Relaxed structures: Pmc21 AlInN2(010) [wurtzite (10-10)] on P63mc ZnO(10-10)

1 cell of AlInN2(010) on 1 of ZnO(10-10), with [100] along [1-210]; the film is strained by −1.7% and −3.1% in the plane and +2.0% along its normal. The learned potential PET-MAD placed the film on the substrate, for up to three pairs of terminations. DFT then relaxed up to 6 Å on each side of the interface, with the rest of the substrate held and the rest of the film rigid, and the same atoms of each slab alone.

The interface (8 Al, 8 In, 16 N, 16 O and 16 Zn atoms), relaxed in r2SCAN+rVV10:
64
Lattice="3.232 0 0 0 5.2019 0 0 0 57.6" pbc="T T F"
O 1.613 3.217 6.913
Zn 1.609 5.027 7.237
Zn 3.229 2.608 7.715
O 3.225 0.644 7.842
O 3.231 3.235 9.672
Zn 3.231 5.194 9.744
O 1.615 0.644 10.621
Zn 1.615 2.624 10.589
Zn 1.616 0.002 12.475
O 1.616 3.228 12.475
O 0 0.627 13.408
Zn 0 2.603 13.408
Zn 0 0.002 15.274
O 0 3.228 15.274
O 1.616 0.627 16.207
Zn 1.616 2.603 16.207
Zn 1.616 0.002 18.073
O 1.616 3.228 18.073
O 0 0.627 19.006
Zn 0 2.603 19.006
Zn 0 0.002 20.872
O 0 3.228 20.872
O 1.616 0.627 21.805
Zn 1.616 2.603 21.805
O 1.616 3.22 23.671
Zn 1.616 5.191 23.657
O 0 0.622 24.579
Zn 0 2.597 24.611
Zn 0 5.181 26.419
O 0.001 3.212 26.471
O 1.616 0.623 27.361
Zn 1.617 2.646 27.484
In 1.618 0.027 29.397
N 1.618 3.106 29.405
Al 0.002 2.646 30.297
N 0.002 0.799 30.491
N 0.002 3.397 32.018
Al 0.002 0.043 32.199
N 1.618 0.52 33.091
In 1.618 2.677 33.172
In 1.619 0.07 35.196
N 1.619 3.119 35.29
Al 0.002 2.636 36.191
N 0.003 0.78 36.349
N 0.003 3.382 37.898
Al 0.003 0.035 38.055
N 1.619 0.517 38.957
In 1.619 2.671 39.052
In 1.619 0.07 41.071
N 1.619 3.119 41.166
Al 0.002 2.636 42.067
N 0.003 0.78 42.224
N 0.003 3.382 43.773
Al 0.003 0.035 43.931
N 1.619 0.517 44.832
In 1.619 2.671 44.927
In 1.62 0.084 46.949
N 1.62 3.13 47.026
Al 0.004 2.639 47.888
N 0.004 0.795 48.098
N 0.003 3.406 49.62
Al 0.006 0.051 49.861
In 1.619 2.526 50.604
N 1.621 0.485 50.705

The strained slab of Pmc21 AlInN2(010) [wurtzite (10-10)] alone (8 Al, 8 In and 16 N atoms), relaxed in r2SCAN+rVV10:
32
Lattice="3.232 0 0 0 5.2019 0 0 0 34.56" pbc="T T F"
N 1.619 3.083 6.632
In 1.619 5.128 6.726
Al 0.003 2.651 7.464
N 0.003 0.805 7.715
N 0.003 3.395 9.236
Al 0.003 0.036 9.443
N 1.619 0.524 10.313
In 1.619 2.683 10.383
In 1.62 0.07 12.417
N 1.62 3.119 12.511
Al 0.003 2.636 13.412
N 0.004 0.78 13.57
N 0.004 3.382 15.119
Al 0.004 0.035 15.277
N 1.621 0.517 16.178
In 1.62 2.671 16.273
In 1.62 0.07 18.293
N 1.62 3.119 18.387
Al 0.003 2.636 19.288
N 0.004 0.78 19.445
N 0.004 3.382 20.995
Al 0.004 0.035 21.152
N 1.621 0.517 22.053
In 1.62 2.671 22.149
In 1.621 0.084 24.17
N 1.621 3.13 24.247
Al 0.005 2.639 25.11
N 0.005 0.795 25.319
N 0.005 3.406 26.841
Al 0.008 0.051 27.082
In 1.621 2.526 27.825
N 1.622 0.486 27.926
